Relaxed structures: P41212 TeO2(101) on Pnnm FeSe2(010)

2 cells of TeO2(101) on 5 of FeSe2(010), with [010] along [100]; the film is strained by −0.1% and −0.5% in the plane and +0.1% along its normal. The learned potential PET-MAD placed the film on the substrate, for up to three pairs of terminations. DFT then relaxed up to 6 Å on each side of the interface, with the rest of the substrate held and the rest of the film rigid, and the same atoms of each slab alone.

The interface (40 Fe, 80 O, 80 Se and 40 Te atoms), relaxed in r2SCAN+rVV10:
240
Lattice="0 4.7704 0 -17.8582 0 0 0 0 56" pbc="T T F"
Se -14.288 3.744 6.588
Se -10.716 3.744 6.588
Se -7.144 3.744 6.588
Se -3.573 3.744 6.588
Se -0.001 3.744 6.588
Fe -16.074 2.478 7.489
Fe -12.503 2.478 7.489
Fe -8.931 2.478 7.489
Fe -5.359 2.478 7.489
Fe -1.788 2.478 7.489
Se -14.288 1.02 8.065
Se -10.716 1.02 8.065
Se -7.145 1.02 8.065
Se -3.573 1.02 8.065
Se -0.001 1.02 8.065
Se -16.074 3.416 9.498
Se -12.503 3.416 9.498
Se -8.931 3.416 9.498
Se -5.359 3.416 9.498
Se -1.788 3.416 9.498
Fe -14.288 4.764 10.251
Fe -10.716 4.764 10.251
Fe -7.145 4.764 10.251
Fe -3.573 4.764 10.251
Fe -0.001 4.764 10.251
Se -16.074 1.367 10.999
Se -12.503 1.367 10.999
Se -8.931 1.367 10.999
Se -5.359 1.367 10.999
Se -1.788 1.367 10.999
Se -14.287 3.752 12.367
Se -10.715 3.752 12.367
Se -7.143 3.752 12.367
Se -3.572 3.752 12.367
Se 0 3.752 12.367
Fe -16.072 2.385 13.117
Fe -12.501 2.385 13.117
Fe -8.929 2.385 13.117
Fe -5.357 2.385 13.117
Fe -1.786 2.385 13.117
Se -14.287 1.018 13.868
Se -10.715 1.018 13.868
Se -7.143 1.018 13.868
Se -3.572 1.018 13.868
Se 0 1.018 13.868
Se -16.072 3.403 15.24
Se -12.501 3.403 15.24
Se -8.929 3.403 15.24
Se -5.357 3.403 15.24
Se -1.786 3.403 15.24
Fe -14.287 0 15.99
Fe -10.715 0 15.99
Fe -7.143 0 15.99
Fe -3.572 0 15.99
Fe 0 0 15.99
Se -16.072 1.367 16.74
Se -12.501 1.367 16.74
Se -8.929 1.367 16.74
Se -5.357 1.367 16.74
Se -1.786 1.367 16.74
Se -14.287 3.752 18.112
Se -10.715 3.752 18.112
Se -7.143 3.752 18.112
Se -3.572 3.752 18.112
Se 0 3.752 18.112
Fe -16.072 2.385 18.863
Fe -12.501 2.385 18.863
Fe -8.929 2.385 18.863
Fe -5.357 2.385 18.863
Fe -1.786 2.385 18.863
Se -14.287 1.018 19.613
Se -10.715 1.018 19.613
Se -7.143 1.018 19.613
Se -3.572 1.018 19.613
Se 0 1.018 19.613
Se -16.072 3.403 20.985
Se -12.501 3.403 20.985
Se -8.929 3.403 20.985
Se -5.357 3.403 20.985
Se -1.786 3.403 20.985
Fe -14.287 0 21.735
Fe -10.715 0 21.735
Fe -7.143 0 21.735
Fe -3.572 0 21.735
Fe 0 0 21.735
Se -16.072 1.367 22.485
Se -12.501 1.367 22.485
Se -8.929 1.367 22.485
Se -5.357 1.367 22.485
Se -1.786 1.367 22.485
Se -10.721 3.747 23.847
Se -7.141 3.746 23.851
Se -14.287 3.75 23.856
Se -3.567 3.75 23.862
Se 0 3.751 23.857
Fe -16.073 2.381 24.604
Fe -12.505 2.377 24.608
Fe -8.929 2.381 24.597
Fe -5.355 2.379 24.621
Fe -1.782 2.38 24.617
Se -10.727 1.026 25.331
Se -7.139 1.024 25.341
Se -14.283 1.029 25.353
Se -3.565 1.027 25.359
Se -0.001 1.03 25.356
Se -8.942 3.43 26.731
Se -16.066 3.425 26.752
Se -12.506 3.39 26.789
Se -5.356 3.42 26.768
Se -1.77 3.412 26.789
Fe -17.847 0.081 27.408
Fe -14.285 0.062 27.404
Fe -10.729 0.067 27.362
Fe -7.155 0.069 27.39
Fe -3.561 0.056 27.398
Se -8.966 1.397 28.139
Se -12.493 1.303 28.236
Se -5.356 1.312 28.237
Se -16.057 1.444 28.217
Se -1.781 1.372 28.261
O -16.638 4.429 30.338
Te -14.773 3.844 30.409
O -7.654 4.506 30.363
Te -5.849 3.756 30.51
O -3.753 3.06 30.582
O -12.72 3.178 30.624
O -1.403 4.506 30.881
O -10.386 4.668 30.871
Te -0.086 1.049 31.21
Te -8.976 1.107 31.244
O -14.15 0.547 31.397
O -5.141 0.314 31.648
O -6.505 2.641 31.978
O -15.375 2.837 31.976
Te -2.766 3.567 32.099
Te -11.704 3.678 32.127
O -1.485 2.187 32.324
O -10.376 2.358 32.334
O -17.272 0.603 32.921
O -8.386 0.583 32.969
Te -14.585 1.525 33.175
O -12.829 2.132 33.187
O -3.937 2.105 33.221
Te -5.674 1.448 33.281
Te -17.595 3.831 34.42
Te -8.677 3.824 34.422
O -15.002 3.06 34.581
O -6.071 3.082 34.579
O -10.466 4.384 34.603
O -1.522 4.394 34.586
O -13.072 0.132 35.099
O -4.131 0.127 35.1
Te -11.559 1.248 35.397
Te -2.623 1.254 35.395
O -16.709 0.272 35.575
O -7.779 0.272 35.575
O -9.139 2.616 36.079
O -0.21 2.616 36.079
Te -14.313 3.643 36.25
Te -5.384 3.643 36.25
O -12.827 2.512 36.524
O -3.898 2.512 36.524
O -10.97 0.706 37.113
O -2.041 0.706 37.113
O -15.407 2.043 37.14
O -6.478 2.043 37.14
Te -17.194 1.427 37.266
Te -8.265 1.427 37.266
Te -11.238 3.839 38.474
Te -2.309 3.839 38.474
O -17.504 3.028 38.642
O -8.575 3.028 38.642
O -13.051 4.338 38.672
O -4.122 4.338 38.672
O -15.589 0.116 39.172
O -6.66 0.116 39.172
Te -14.092 1.263 39.46
Te -5.163 1.263 39.46
O -10.307 0.272 39.622
O -1.378 0.272 39.622
O -11.667 2.616 40.126
O -2.738 2.616 40.126
Te -16.841 3.643 40.297
Te -7.912 3.643 40.297
O -15.355 2.512 40.571
O -6.426 2.512 40.571
O -13.498 0.706 41.16
O -4.569 0.706 41.16
O -9.006 2.043 41.187
O -0.077 2.043 41.187
Te -10.792 1.427 41.312
Te -1.863 1.427 41.312
Te -13.766 3.839 42.521
Te -4.837 3.839 42.521
O -11.102 3.028 42.689
O -2.173 3.028 42.689
O -15.579 4.338 42.719
O -6.649 4.338 42.719
O -9.188 0.116 43.219
O -0.259 0.116 43.219
Te -16.62 1.263 43.507
Te -7.691 1.263 43.507
O -12.835 0.272 43.669
O -3.906 0.272 43.669
O -14.195 2.616 44.173
O -5.266 2.616 44.173
Te -10.439 3.643 44.344
Te -1.51 3.643 44.344
O -8.93 2.503 44.63
O -0.001 2.503 44.63
O -15.939 0.699 45.192
O -7.01 0.699 45.192
O -11.519 1.998 45.208
O -2.59 1.998 45.208
Te -13.305 1.433 45.371
Te -4.375 1.433 45.371
Te -16.333 3.852 46.508
Te -7.404 3.852 46.508
O -9.158 4.481 46.51
O -0.228 4.481 46.51
O -13.648 2.998 46.832
O -4.719 2.998 46.832
O -11.608 4.614 47.398
O -2.679 4.614 47.398
Te -10.309 1.208 47.647
Te -1.379 1.208 47.647
O -15.497 0.33 47.765
O -6.568 0.33 47.765
O -16.911 2.77 48.218
O -7.982 2.77 48.218
Te -13 3.453 48.562
Te -4.071 3.453 48.562
O -11.677 2.149 48.898
O -2.748 2.149 48.898
O -9.29 0.634 49.126
O -0.361 0.634 49.126
Te -16.176 1.38 49.276
Te -7.247 1.38 49.276
O -14.416 2.22 49.397
O -5.487 2.22 49.397

The strained slab of P41212 TeO2(101) alone (80 O and 40 Te atoms), relaxed in r2SCAN+rVV10:
120
Lattice="0 4.7704 0 -17.8582 0 0 0 0 33.6" pbc="T T F"
O -16.494 4.61 7.31
O -7.565 4.609 7.31
Te -14.742 3.775 7.422
Te -5.813 3.775 7.423
O -12.696 3.03 7.554
O -3.767 3.031 7.554
O -10.292 4.504 7.801
O -1.363 4.505 7.801
Te -8.988 1.052 8.135
Te -0.059 1.052 8.136
O -14.019 0.385 8.476
O -5.09 0.385 8.476
O -15.416 2.697 8.898
O -6.487 2.696 8.898
Te -11.674 3.582 9.03
Te -2.745 3.582 9.03
O -10.406 2.206 9.28
O -1.478 2.206 9.281
O -17.282 0.613 9.863
O -8.353 0.612 9.863
Te -14.593 1.464 10.171
Te -5.663 1.464 10.171
O -12.862 2.13 10.177
O -3.932 2.13 10.178
Te -17.612 3.825 11.345
Te -8.683 3.825 11.345
O -15.028 3.052 11.511
O -6.099 3.052 11.511
O -10.467 4.386 11.52
O -1.538 4.386 11.521
O -13.079 0.121 12.024
O -4.15 0.12 12.023
Te -11.567 1.247 12.317
Te -2.639 1.247 12.317
O -16.721 0.267 12.5
O -7.792 0.267 12.5
O -9.151 2.611 13.003
O -0.222 2.611 13.003
Te -14.325 3.638 13.174
Te -5.396 3.638 13.174
O -12.839 2.507 13.448
O -3.91 2.507 13.448
O -10.982 0.701 14.037
O -2.053 0.701 14.037
O -15.419 2.038 14.064
O -6.49 2.038 14.064
Te -17.206 1.422 14.19
Te -8.277 1.422 14.19
Te -11.25 3.834 15.399
Te -2.321 3.834 15.399
O -17.516 3.023 15.567
O -8.587 3.023 15.567
O -13.063 4.333 15.597
O -4.134 4.333 15.597
O -15.601 0.111 16.097
O -6.672 0.111 16.097
Te -14.104 1.258 16.384
Te -5.175 1.258 16.384
O -10.319 0.267 16.547
O -1.39 0.267 16.547
O -11.679 2.611 17.05
O -2.75 2.611 17.05
Te -16.853 3.638 17.221
Te -7.924 3.638 17.221
O -15.367 2.507 17.495
O -6.438 2.507 17.495
O -13.51 0.701 18.084
O -4.581 0.701 18.084
O -9.018 2.038 18.111
O -0.089 2.038 18.111
Te -10.805 1.422 18.237
Te -1.875 1.422 18.237
Te -13.778 3.834 19.445
Te -4.849 3.834 19.445
O -11.114 3.023 19.614
O -2.185 3.023 19.614
O -15.591 4.333 19.644
O -6.662 4.333 19.644
O -9.2 0.111 20.144
O -0.271 0.111 20.144
Te -16.632 1.258 20.431
Te -7.703 1.258 20.431
O -12.847 0.267 20.594
O -3.918 0.267 20.594
O -14.207 2.611 21.098
O -5.278 2.611 21.098
Te -10.451 3.638 21.268
Te -1.522 3.638 21.268
O -8.942 2.498 21.555
O -0.013 2.498 21.555
O -15.951 0.694 22.116
O -7.022 0.694 22.116
O -11.531 1.993 22.132
O -2.602 1.993 22.132
Te -13.317 1.428 22.295
Te -4.388 1.428 22.295
Te -16.346 3.847 23.432
Te -7.416 3.847 23.432
O -9.17 4.476 23.434
O -0.24 4.476 23.434
O -13.66 2.993 23.756
O -4.731 2.993 23.756
O -11.621 4.609 24.322
O -2.692 4.609 24.322
Te -10.321 1.203 24.571
Te -1.392 1.203 24.571
O -15.509 0.325 24.689
O -6.58 0.325 24.689
O -16.923 2.765 25.143
O -7.994 2.765 25.143
Te -13.012 3.448 25.487
Te -4.083 3.448 25.487
O -11.689 2.144 25.823
O -2.76 2.144 25.823
O -9.302 0.629 26.05
O -0.373 0.629 26.05
Te -16.188 1.375 26.201
Te -7.259 1.375 26.201
O -14.428 2.215 26.321
O -5.499 2.215 26.321
